Relaxed structures: amorphous SiO2/HfO2 with an oxide layer of 50% Al and 50% Mo

Each slab has the added oxide between SiO2 below and HfO2 above. Learned potentials melted, quenched and relaxed it. DFT then relaxed only its middle, for up to 12 steps.

A slab (Al4Hf24Mo4O114Si24), relaxed in r2SCAN:
170
Lattice="10.5 0 0 0 10.5 0 0 0 30" pbc="T T F"
O 5.556 5.339 5.451
O 2.915 6.08 5.478
O 3.831 10.454 5.49
O 4.749 7.971 5.571
O 6.627 9.704 5.594
O 1.243 9.675 5.725
O 7.293 3.114 6.003
Si 4.431 6.442 5.956
O 9.223 9.119 5.993
Si 5.069 9.499 6.03
O 1.045 4.351 6.112
O 0.517 7.113 6.11
Si 2.395 0.167 6.288
O 1.891 1.73 6.343
O 9.864 2.401 6.414
Si 6.113 4.17 6.449
Si 1.555 5.878 6.367
Si 0.204 8.68 6.501
Si 7.862 9.688 6.671
Si 0.844 2.901 6.848
O 4.822 3.277 6.921
Si 8.362 2.306 6.98
O 8.015 0.734 7.159
O 4.457 6.346 7.57
O 5.171 9.845 7.629
O 6.718 4.893 7.788
O 2.683 10.059 7.775
O 1.917 5.953 7.948
O 7.599 8.615 7.886
O 0.293 8.938 8.108
Si 4.509 2.993 8.501
O 8.348 3.036 8.451
O 0.941 3.118 8.461
Si 3.371 5.82 8.633
Si 4.021 10.445 8.611
O 3.85 1.557 8.7
Si 7.117 3.914 9.032
O 3.652 4.265 9.05
O 5.896 2.895 9.32
Si 7.607 8.331 9.445
Si 10.497 8.596 9.663
O 9.088 7.79 9.807
O 3.508 6.824 9.86
O 6.537 7.259 10.009
Si 0.897 3.196 10.105
O 4.345 9.878 10.06
O 7.441 9.729 10.225
O 1.004 7.508 10.301
O 7.284 4.766 10.365
O 10.166 2.213 10.549
O 10.474 10.003 10.48
O 0.689 4.767 10.572
O 2.178 2.578 10.944
Si 6.54 6.019 11.067
Si 0.891 6.222 11.303
Si 10.152 0.824 11.403
Si 3.725 6.825 11.456
O 5.031 5.85 11.653
Si 4.463 9.848 11.68
Si 7.571 9.944 11.825
O 8.649 0.647 12.043
O 4.032 8.311 12.024
O 2.339 6.224 12.082
O 3.453 0.493 12.207
Si 2.337 1.686 12.334
O 7.477 6.257 12.329
O 10.145 6.574 12.297
O 5.996 10.127 12.25
O 0.855 0.971 12.502
O 8.315 8.677 12.568
Si 8.717 7.116 12.83
O 2.767 2.607 13.579
O 8.411 3.968 14.273
O 8.664 6.886 14.438
O 4.47 9.035 14.613
Al 3.18 3.383 15.058
O 3.156 5.222 15.351
O 10.004 9.128 15.445
O 10.478 5.329 15.511
Mo 8.627 4.97 15.591
Al 8.55 8.098 15.671
O 6.955 8.796 15.804
O 4.715 3.365 15.933
O 6.857 5.532 15.98
Mo 5.19 9.009 16.12
O 1.782 3.169 16.201
O 2.056 10.124 16.154
O 7.787 0.691 16.327
O 1.654 7.394 16.428
Hf 4.939 5.177 16.533
Hf 1.578 5.295 16.637
Mo 0.885 8.979 16.597
O 4.728 0.047 16.874
O 4.591 7.393 16.878
O 8.894 3.869 16.989
O 9.072 7.216 17.036
O 10.43 0.665 17.065
Al 1.259 1.896 17.259
Mo 8.718 0.629 17.709
O 3.252 5.054 18.055
O 2.487 1.398 18.375
O 0.471 8.843 18.436
O 0.457 5.56 18.543
O 8.375 9.529 18.477
O 8.093 2.073 18.635
O 0.372 2.62 18.609
O 5.521 5.445 18.676
O 3.05 9.07 18.799
O 5.581 9.076 18.786
Hf 4.15 0.348 18.95
O 5.034 2.32 18.948
O 8.386 5.628 19.006
Hf 4.298 7.435 19.008
Hf 9.406 7.364 18.964
Hf 9.311 3.859 19.052
Al 4.249 3.953 19.305
Hf 1.504 1.948 20.238
O 2.692 3.753 20.227
O 2.717 7.072 20.215
Hf 6.65 2.114 20.302
Hf 1.54 5.465 20.278
Hf 6.81 5.635 20.293
O 7.907 7.578 20.318
Hf 1.564 9.168 20.258
Hf 6.891 9.326 20.32
O 7.831 3.77 20.475
O 0.268 0.297 20.604
O 2.777 0.358 20.577
O 7.818 0.505 20.595
O 5.338 0.355 20.68
O 0.088 3.929 20.739
O 5.394 7.274 20.703
O 0.188 7.378 20.66
O 5.338 4.021 20.768
O 1.271 2.118 22.372
O 6.521 2.118 22.37
O 1.272 5.618 22.374
O 6.522 5.62 22.372
O 1.275 9.113 22.376
O 6.523 9.116 22.372
O 3.994 2.126 22.566
O 9.244 2.117 22.564
O 3.993 5.629 22.567
O 9.245 5.621 22.568
O 3.994 9.123 22.567
O 9.246 9.117 22.567
Hf 5.109 0.374 22.853
Hf 10.36 0.368 22.854
Hf 5.109 3.877 22.854
Hf 10.359 3.869 22.854
Hf 5.112 7.375 22.856
Hf 10.363 7.369 22.859
Hf 2.524 2.124 23.956
Hf 7.772 2.117 23.954
Hf 2.524 5.625 23.959
Hf 7.774 5.619 23.957
Hf 2.527 9.122 23.96
Hf 7.775 9.117 23.957
O 1.228 0.374 24.329
O 6.477 0.372 24.328
O 1.228 3.874 24.329
O 6.478 3.873 24.328
O 1.233 7.369 24.335
O 6.482 7.37 24.33
O 3.67 0.376 24.378
O 8.919 0.368 24.378
O 3.67 3.876 24.38
O 8.919 3.866 24.377
O 3.676 7.376 24.387
O 8.924 7.37 24.384

A slab (Al4Hf24Mo4O114Si24), relaxed in r2SCAN:
170
Lattice="10.5 0 0 0 10.5 0 0 0 30" pbc="T T F"
O 7.792 6.409 5.453
O 9.318 0.576 5.566
O 4.4 3.028 5.643
O 6.5 4.325 5.606
O 5.131 6.697 5.561
O 0.735 9.336 5.59
O 9.634 3.344 5.737
O 1.735 3.892 5.828
O 2.828 7.731 5.85
O 7.236 1.981 5.891
O 10.344 5.91 5.944
Si 6.416 5.857 6.027
Si 8.843 1.992 6.226
Si 5.953 2.95 6.208
O 9.013 8.357 6.206
Si 0.259 4.372 6.347
Si 9.833 9.723 6.303
Si 9.035 6.769 6.408
Si 2.049 9.017 6.448
Si 3.193 3.701 6.556
O 2.794 10.474 6.555
Si 3.943 6.858 6.663
O 3.531 5.275 7.037
O 3.059 2.506 7.678
O 6.294 5.914 7.657
O 9.304 1.963 7.795
O 5.747 2.725 7.797
Si 2.815 0.906 7.908
O 4.352 7.884 7.9
O 1.593 8.544 7.93
O 9.842 10.011 7.903
O 0.318 4.396 7.974
O 8.743 6.346 7.981
Si 10.226 0.905 8.63
O 1.346 0.961 8.599
O 3.918 0.04 8.793
Si 7.461 5.685 8.759
O 7.516 4.09 9.076
Si 4.197 8.94 9.144
O 7.281 1.251 9.193
Si 6.598 2.722 9.156
O 1.627 6.312 9.211
Si 0.81 4.94 9.432
Si 1.603 7.91 9.395
O 7.167 6.641 10.036
O 5.534 8.797 9.985
O 7.982 9.281 9.979
O 9.613 0.882 10.146
O 2.994 8.388 10.07
O 1.791 3.873 10.186
O 0.375 8.472 10.249
Si 8.074 0.357 10.267
O 5.738 2.621 10.528
O 10.128 5.308 10.519
Si 6.9 8.166 10.535
O 4.434 0.528 11.764
O 7.201 0.63 11.754
Si 5.651 1.544 11.765
Si 2.171 3.664 11.772
Si 0.372 8.754 11.864
O 3.695 4.267 12.08
Si 10.359 5.646 12.12
O 6.966 8.253 12.134
O 2.154 2.121 12.198
O 1.65 9.655 12.23
O 9.532 9.518 12.3
Al 2.767 0.483 12.401
O 0.316 7.181 12.441
O 1.078 4.629 12.573
Al 7.917 9.511 12.818
O 8.93 5.343 12.867
O 5.551 2.554 13.04
O 6.198 5.086 13.021
Si 4.929 4.062 13.122
Si 7.6 5.44 13.799
O 3.127 0.168 14.17
O 4.211 4.328 14.6
O 7.974 9.586 14.555
O 7.52 6.771 14.663
O 7.735 4.222 14.943
O 0.675 0.775 15.325
O 1.454 3.599 15.297
O 6.058 1.379 15.614
Mo 2.689 4.679 15.628
O 1.96 6.325 15.6
Al 8.14 8.065 15.598
Mo 2.25 0.341 15.692
O 8.843 1.985 16.02
Hf 7.605 0.365 16.121
O 9.754 7.849 16.205
O 3.108 1.669 16.554
Mo 8.177 3.53 16.572
O 2.167 9.287 16.723
O 7.026 8.905 16.769
O 9.445 4.612 17.041
Hf 0.953 7.397 17.047
Hf 5.054 1.68 17.345
O 3.164 4.472 17.305
O 6.575 3.661 17.44
O 9.221 10.291 17.708
O 6.811 0.803 17.983
O 4.551 10.361 17.989
O 0.331 6.11 18.471
O 2.505 7.299 18.466
O 8.666 2.744 18.634
Hf 6.437 9.365 18.647
O 0.636 8.77 18.83
Hf 3.001 9.265 18.793
O 4.766 2.88 18.903
O 8.241 8.122 18.922
O 1.22 3.363 19.047
O 4.83 8.246 19.035
Hf 9.887 4.357 19.197
Al 6.31 4.033 19.3
Mo 9.509 9.542 19.254
Hf 3.204 4.092 19.405
O 2.204 0.422 19.527
O 7.799 5.157 19.459
O 5.044 5.246 19.607
O 7.697 10.266 20.058
O 10.055 0.455 20.286
Hf 1.147 6.978 20.267
Hf 1.24 1.824 20.442
Hf 8.207 1.752 20.368
O 2.698 5.677 20.545
Hf 8.257 6.797 20.513
Hf 4.484 6.929 20.485
O 6.707 2.992 20.727
O 10.042 5.665 20.743
O 2.843 8.303 20.816
O 2.866 2.894 20.949
O 9.873 2.934 20.888
O 6.428 7.695 20.897
O 9.86 8.208 20.884
O 1.169 1.722 22.562
O 4.667 1.723 22.562
O 8.168 1.724 22.564
O 1.169 6.974 22.554
O 4.67 6.975 22.554
O 8.171 6.975 22.556
O 4.666 4.249 22.749
O 8.172 9.503 22.748
O 1.17 4.249 22.752
O 8.168 4.251 22.752
O 1.169 9.501 22.752
O 4.674 9.502 22.751
Hf 2.917 3.132 23.044
Hf 6.417 3.135 23.041
Hf 9.918 3.134 23.043
Hf 2.921 8.386 23.035
Hf 6.422 8.386 23.035
Hf 9.92 8.386 23.038
Hf 1.17 0.469 24.146
Hf 4.672 0.469 24.145
Hf 8.171 0.47 24.145
Hf 1.171 5.722 24.139
Hf 4.668 5.722 24.137
Hf 8.169 5.722 24.139
O 2.917 1.762 24.52
O 6.415 1.767 24.518
O 9.921 1.765 24.518
O 2.918 7.015 24.507
O 6.419 7.018 24.509
O 9.922 7.016 24.511
O 2.92 4.572 24.569
O 6.417 4.577 24.563
O 9.918 4.574 24.567
O 2.922 9.82 24.565
O 6.424 9.823 24.567
O 9.918 9.821 24.57

A slab (Al4Hf24Mo4O114Si24), relaxed in r2SCAN:
170
Lattice="10.5 0 0 0 10.5 0 0 0 30" pbc="T T F"
O 3.676 7.601 5.436
O 3.082 10.198 5.569
O 2.122 2.226 5.732
O 2.661 4.949 5.726
O 5.307 5.463 5.651
O 0.123 4.007 5.927
O 5.762 9.239 5.942
Si 3.829 6.07 6.033
Si 4.127 9.036 6.115
O 0.396 0.261 6.16
O 7.866 4.524 6.185
O 7.292 7.121 6.176
O 8.358 9.813 6.239
Si 1.979 0.696 6.308
O 8.884 2.026 6.285
Si 1.704 3.715 6.289
Si 6.698 5.622 6.532
Si 9.169 3.607 6.61
Si 7.172 8.71 6.608
Si 9.377 0.523 6.738
O 3.804 6.419 7.616
O 4.008 9.13 7.731
O 2.336 0.606 7.903
O 1.901 3.538 7.892
O 6.119 5.39 8.084
O 9.402 3.874 8.195
O 7.287 8.563 8.242
O 9.405 0.626 8.365
O 8.967 6.445 8.479
Si 3.455 10.267 8.727
Si 4.685 5.792 8.807
Si 9.754 5.168 9.1
O 4.608 0.813 9.249
O 0.86 5.498 9.152
Si 8.414 7.812 9.153
Si 2.031 4.309 9.281
O 3.608 4.706 9.439
O 9.67 8.829 9.478
Si 9.808 10.431 9.719
O 2.759 9.592 10.021
O 0.678 0.675 10.067
O 4.901 6.756 10.088
O 1.676 3.2 10.405
O 7.851 7.352 10.608
O 9.417 4.756 10.659
Si 4.926 1.266 10.784
O 8.862 0.463 10.883
O 6.49 1.617 11.055
Si 1.041 1.873 11.09
O 6.783 9.584 11.228
O 4.145 2.524 11.463
Si 7.472 0.476 11.613
Si 2.902 10.09 11.567
O 5.931 4.968 11.659
Si 5.021 6.326 11.655
O 4.464 10.486 11.658
O 10.254 2.456 11.872
Si 7.224 8.173 11.858
O 2.105 1.007 11.989
Si 9.618 3.954 12.073
O 5.907 7.448 12.4
O 3.696 6.147 12.562
O 2.455 9.004 12.612
O 8.089 3.731 12.655
Si 6.62 4.305 12.948
Si 3.944 2.531 13.093
O 8.22 8.462 13.091
O 7.761 0.545 13.25
O 0.069 4.613 13.188
O 10.346 9.934 13.253
O 5.575 3.138 13.473
O 2.666 3.318 13.625
Si 8.858 9.796 13.8
O 4.335 1.202 13.931
Al 1.392 9.5 13.905
O 6.593 5.235 14.254
Al 1.184 3.97 14.373
Hf 3.207 6.637 14.413
Hf 6.062 1.545 14.841
O 1.815 7.972 14.825
O 4.752 7.798 15.018
O 1.891 5.267 15.334
O 1.812 10.445 15.315
O 8.812 9.863 15.369
O 6.126 10.147 15.393
O 0.142 3.095 15.646
O 7.139 7.303 15.614
O 7.856 2.434 15.795
O 4.295 5.361 15.862
Mo 6.18 5.839 16.009
Mo 5.752 8.674 16.334
O 5.019 2.221 16.353
Hf 2.085 9.063 16.616
Mo 9.334 2.581 16.77
Al 2.753 5.367 16.908
O 7.085 4.779 16.951
O 0.175 8.63 17.121
Al 9.132 9.602 17.053
O 4.239 9.213 17.168
O 2.722 7.097 17.286
O 9.58 0.935 17.361
O 7.39 8.901 17.358
O 5.554 6.999 17.505
O 2.902 1.395 18.106
Mo 4.578 1.875 18.104
O 9.208 3.619 18.221
O 5.772 0.595 18.321
O 2.407 4.408 18.273
O 5.251 3.393 18.794
O 2.14 9.296 18.758
O 9.161 9.308 18.894
Hf 3.809 7.789 19.088
Hf 7.515 7.832 19.213
Hf 0.426 7.996 19.151
O 9.459 6.621 19.322
O 5.665 8.635 19.391
O 7.127 5.976 19.831
O 1.871 6.821 19.838
O 4.268 6.05 19.885
Hf 9.035 4.773 20.143
Hf 2.303 4.884 20.189
O 7.53 0.96 20.325
O 0.539 1.06 20.265
O 4.145 1.06 20.269
Hf 2.33 0.128 20.351
Hf 5.646 4.644 20.353
Hf 5.838 10.424 20.365
Hf 9.302 0.11 20.467
O 0.391 4.18 20.667
O 7.474 3.714 20.837
O 0.367 9.025 20.841
O 3.684 8.998 20.809
O 3.845 3.765 20.913
O 7.599 8.923 20.873
O 2.178 4.962 22.469
O 5.68 4.964 22.471
O 9.169 4.963 22.473
O 2.176 10.21 22.464
O 5.676 10.213 22.459
O 9.167 10.212 22.461
O 2.18 2.433 22.658
O 5.677 2.436 22.663
O 9.175 2.436 22.66
O 2.179 7.683 22.66
O 5.682 7.682 22.663
O 9.178 7.682 22.66
Hf 0.429 3.549 22.95
Hf 0.428 8.797 22.946
Hf 3.931 8.797 22.944
Hf 7.428 8.799 22.944
Hf 3.929 3.549 22.951
Hf 7.426 3.553 22.954
Hf 2.178 0.96 24.047
Hf 5.677 0.958 24.047
Hf 9.175 0.962 24.047
Hf 2.179 6.212 24.052
Hf 5.68 6.211 24.057
Hf 9.178 6.213 24.056
O 0.429 4.915 24.424
O 3.929 4.915 24.426
O 7.426 4.916 24.434
O 0.421 10.165 24.417
O 3.93 10.163 24.417
O 7.423 10.165 24.419
O 0.429 2.106 24.47
O 3.926 2.105 24.477
O 7.426 2.107 24.477
O 0.429 7.358 24.475
O 3.929 7.357 24.475
O 7.431 7.36 24.479

A slab (Al4Hf24Mo4O114Si24), relaxed in r2SCAN:
170
Lattice="10.5 0 0 0 10.5 0 0 0 30" pbc="T T F"
O 2.317 4.683 5.331
O 4.77 3.497 5.525
O 10.159 4.002 5.494
O 4.715 6.122 5.602
O 7.372 3.883 5.884
Si 3.841 4.795 5.924
O 1.594 2.268 6.105
Si 1.159 3.825 6.12
O 6.919 7.622 6.136
O 6.469 1.469 6.357
Si 6.066 3.047 6.408
Si 8.874 3.632 6.445
O 2.811 0.039 6.478
O 8.157 9.908 6.478
Si 5.41 7.195 6.612
O 8.982 2.022 6.739
O 4.389 8.449 6.68
O 9.612 7.793 6.892
Si 7.846 0.887 7.035
Si 8.081 8.376 7.019
Si 2.26 1.358 7.254
Si 3.17 9.232 7.371
O 3.602 4.779 7.523
O 1.856 8.238 7.537
O 1.033 4.197 7.707
O 8.996 4.578 7.768
O 5.712 3.369 7.98
Si 0.318 7.854 8.013
O 3.384 2.216 8.066
O 5.585 6.609 8.127
O 1.217 0.791 8.357
Si 4.162 3.597 8.465
O 7.768 0.681 8.62
Si 10.361 4.846 8.621
O 7.567 8.204 8.579
O 3.718 9.927 8.747
O 0.245 6.421 8.787
O 10.392 9.069 8.989
Si 6.392 7.396 9.271
Si 0.669 10.361 9.575
O 5.655 0.77 9.999
Si 7.215 1.194 10.036
O 4.022 3.895 10.043
Si 4.741 9.929 10.027
O 9.989 4.198 10.078
O 7.03 6.207 10.101
O 5.502 8.495 10.051
O 7.642 2.763 10.176
O 10.255 0.846 10.442
O 1.653 9.682 10.672
Si 8.772 3.61 11.006
O 7.902 0.471 11.332
Si 3.946 4.621 11.485
O 2.699 5.677 11.485
O 4.023 10.028 11.473
Si 6.877 5.859 11.659
Si 9.388 0.942 11.796
O 7.99 4.703 11.886
O 5.352 5.329 11.859
Si 2.59 9.514 11.962
O 9.422 2.561 12.112
O 7.208 7.187 12.449
O 2.654 8.032 12.56
O 3.642 3.62 12.759
Si 2.16 6.505 12.799
O 9.957 0.101 13.042
O 0.604 6.484 13.136
O 2.074 10.469 13.206
Al 7.164 7.975 13.947
O 9.516 4.63 14.145
O 2.933 5.803 14.071
O 7.169 9.794 14.074
Si 3.606 4.312 14.236
O 8.068 2.005 14.39
Al 10.04 6.339 14.494
Mo 0.743 10.353 14.477
O 0.457 1.996 14.606
O 0.446 8.71 14.601
Mo 9.477 2.964 14.76
O 5.826 7.386 14.844
O 8.614 7.39 14.819
O 5.018 4.531 14.939
O 2.68 3.477 15.343
Mo 7.707 0.082 15.604
O 9.487 0.165 15.749
O 1.991 10.337 15.924
Hf 5.377 6.104 16.135
O 10.345 6.253 16.261
O 6.729 1.236 16.503
O 9.303 3.375 16.499
O 7.345 9.12 16.619
O 7.248 5.58 16.715
Hf 8.524 7.364 16.91
O 3.461 5.324 17.113
Mo 2.877 3.692 17.197
Si 2.755 0.302 17.296
O 4.362 0.052 17.434
O 4.47 2.859 17.394
O 4.782 7.571 17.372
O 1.995 1.745 17.508
Al 8.289 4.406 17.513
O 9.915 8.509 17.656
O 1.101 4.162 17.785
Al 0.439 5.812 17.881
O 7.522 3.152 18.431
Hf 5.567 8.907 18.449
Hf 5.834 1.79 18.511
O 9.193 5.715 18.486
O 7.234 7.605 18.652
O 2.165 10.062 18.667
O 6.966 0.03 18.923
O 1.389 6.968 18.886
Hf 0.498 8.932 19.182
Hf 0.887 2.209 19.331
O 2.785 3.308 19.258
O 10.122 0.387 19.505
O 4.6 0.965 19.903
O 9.853 3.223 19.945
O 5.692 3.228 20.022
O 4.264 8.629 19.973
O 4.451 5.739 20.134
Hf 7.925 3.421 20.422
Hf 2.887 6.891 20.396
Hf 8.067 7.083 20.38
O 9.523 8.463 20.439
Hf 8.311 10.331 20.41
Hf 3.223 10.339 20.54
Hf 3.941 3.938 20.662
O 1.854 1.47 20.918
O 1.827 8.706 20.949
O 7.487 1.576 21.02
O 7.384 5.269 20.969
O 7.066 8.71 21.004
O 2.076 5.205 21.061
O 3.149 3.437 22.623
O 8.4 3.434 22.626
O 3.145 6.944 22.621
O 8.397 6.933 22.625
O 3.151 10.435 22.619
O 8.403 10.428 22.627
O 0.624 3.437 22.815
O 5.877 3.435 22.82
O 0.621 6.938 22.814
O 5.872 6.935 22.817
O 0.626 10.436 22.814
O 5.877 10.435 22.819
Hf 1.742 1.686 23.104
Hf 6.992 1.684 23.112
Hf 1.738 5.189 23.105
Hf 6.989 5.187 23.111
Hf 1.741 8.687 23.103
Hf 6.99 8.685 23.11
Hf 4.405 3.434 24.207
Hf 9.657 3.434 24.207
Hf 4.402 6.936 24.205
Hf 9.655 6.935 24.207
Hf 4.405 10.434 24.204
Hf 9.659 10.432 24.206
O 0.306 1.684 24.627
O 3.113 1.687 24.576
O 5.553 1.684 24.633
O 8.366 1.687 24.582
O 0.303 5.186 24.63
O 3.109 5.191 24.576
O 5.55 5.186 24.633
O 8.363 5.187 24.581
O 0.305 8.685 24.63
O 3.112 8.691 24.576
O 5.553 8.683 24.632
O 8.363 8.684 24.583

A slab (Al4Hf24Mo4O114Si24), relaxed in r2SCAN:
170
Lattice="10.5 0 0 0 10.5 0 0 0 30" pbc="T T F"
O 1.498 8.148 5.311
O 4.139 8.991 5.44
O 9.318 9.075 5.412
O 3.448 6.298 5.73
O 6.758 9.815 5.68
Si 2.994 7.885 5.913
Si 0.307 8.926 6.102
O 0.81 10.486 6.205
Si 8.231 9.89 6.338
Si 5.265 9.789 6.366
O 5.073 0.924 6.541
O 8.931 0.849 6.73
O 4.364 3.748 6.771
O 0.397 2.699 6.983
Si 3.603 5.219 6.991
Si 0.012 1.104 7.093
Si 4.455 2.186 7.378
O 2.082 4.79 7.422
O 2.825 8.132 7.521
O 10.45 8.149 7.52
O 2.952 1.601 7.576
O 5.263 8.869 7.744
O 8.076 9.159 7.771
Si 1.056 3.74 8.091
O 4.382 6.175 8.099
O 8.307 6.559 8.191
Si 9.045 8.014 8.349
Si 4.171 7.804 8.38
O 0.596 0.721 8.591
O 5.297 2.321 8.777
Si 2.056 1.378 8.909
O 6.665 4.502 8.892
O 10.365 4.466 8.898
O 1.78 2.925 9.326
Si 7.53 5.786 9.369
Si 5.771 3.483 9.777
O 3.976 8.137 9.925
O 9.356 8.197 9.945
O 2.854 0.517 9.98
O 6.51 6.783 10.144
O 4.407 3.987 10.527
Si 10.056 4.644 10.486
O 8.637 5.404 10.491
O 6.717 3.101 11.031
O 0.729 5.539 11.135
O 9.816 3.31 11.389
Si 3.86 8.187 11.53
Si 2.82 0.533 11.595
Si 9.252 8.431 11.558
Si 6.583 6.949 11.767
O 9.332 10.048 11.811
O 2.625 7.229 11.936
Si 3.883 3.501 12.01
O 3.625 9.708 12.049
O 1.303 0.434 12.084
O 3.4 1.958 12.071
O 7.815 7.914 12.114
O 5.2 7.639 12.231
Si 1.831 5.873 12.251
O 2.764 4.579 12.378
O 6.724 5.486 12.433
Si 6.607 3.872 12.485
O 10.403 7.786 12.484
Si 10.389 0.238 12.807
Si 9.381 3.099 12.956
O 5.124 3.564 13.058
O 7.805 3.207 13.302
O 9.852 1.625 13.39
O 10.046 4.269 13.81
O 1.269 6.118 13.819
Al 0.628 7.919 14.099
O 0.124 9.777 14.117
O 2.393 8.463 14.673
O 1.894 3.682 14.794
Si 0.737 4.782 14.768
O 6.844 5.568 15.711
O 0.187 7.886 15.844
Al 2.232 2.608 16.101
O 0.204 5.333 16.149
Hf 0.175 10.091 16.125
O 1.197 1.258 16.203
O 9.306 2.523 16.254
O 3.312 6.438 16.305
Mo 3.027 8.24 16.319
O 4.016 2.186 16.351
O 4.466 9.21 16.457
O 6.835 2.513 17.002
O 8.976 9.809 17.002
Al 10.309 6.698 17.229
O 1.803 9.384 17.16
Mo 6.933 6.022 17.326
O 2.287 3.868 17.356
Al 3.603 5.089 17.405
O 8.518 6.859 17.389
O 5.237 4.463 17.558
O 5.834 7.413 17.555
Mo 5.124 2.38 17.735
Mo 8.582 2.703 17.744
O 5.571 0.672 18.185
O 7.952 4.394 18.307
O 3.266 7.956 18.481
O 0.039 8.062 18.643
Hf 5 9.174 18.605
O 8.274 1.125 18.72
O 10.226 2.93 18.818
O 0.208 5.644 18.753
Hf 8.97 9.496 18.933
O 3.789 2.551 19.041
O 0.144 0.136 19.131
O 3.169 5.374 19.062
Hf 1.477 4.116 19.218
O 3.405 10.368 19.151
Hf 1.708 9.261 19.323
O 6.897 6.235 19.488
O 6.923 9.36 19.515
O 6.185 2.776 19.646
Hf 6.991 1.113 20.446
Hf 7.117 4.396 20.36
O 4.941 8.061 20.448
Hf 10.196 1.649 20.518
O 1.578 2.551 20.55
Hf 3.485 6.608 20.541
Hf 10.425 6.686 20.479
Hf 3.29 1.296 20.568
O 8.876 8.037 20.561
O 1.74 7.777 20.677
O 8.419 2.71 20.827
Hf 6.926 7.627 20.799
O 8.761 0.129 21.018
O 1.592 5.283 21.014
O 1.744 0.034 21.056
O 5.163 0.436 21.061
O 5.217 5.283 21.1
O 8.801 5.381 21.084
O 3.434 1.339 22.667
O 6.954 1.341 22.672
O 10.449 1.347 22.673
O 3.45 6.592 22.671
O 6.932 6.595 22.672
O 10.45 6.596 22.667
O 3.443 4.063 22.854
O 6.939 4.069 22.86
O 10.444 4.073 22.87
O 3.447 9.315 22.862
O 6.95 9.319 22.869
O 10.449 9.319 22.86
Hf 1.697 5.186 23.151
Hf 5.189 5.189 23.155
Hf 8.691 5.184 23.153
Hf 1.698 10.437 23.153
Hf 5.197 10.43 23.151
Hf 8.701 10.438 23.159
Hf 3.441 2.599 24.248
Hf 6.942 2.602 24.25
Hf 10.445 2.6 24.256
Hf 3.446 7.849 24.254
Hf 6.945 7.848 24.256
Hf 10.449 7.852 24.25
O 1.693 1.308 24.628
O 5.191 1.308 24.615
O 8.699 1.31 24.63
O 1.698 6.559 24.622
O 5.191 6.557 24.633
O 8.694 6.559 24.619
O 5.189 3.749 24.679
O 8.687 3.749 24.678
O 1.698 3.751 24.679
O 1.696 9.001 24.68
O 5.196 8.999 24.681
O 8.701 8.999 24.682
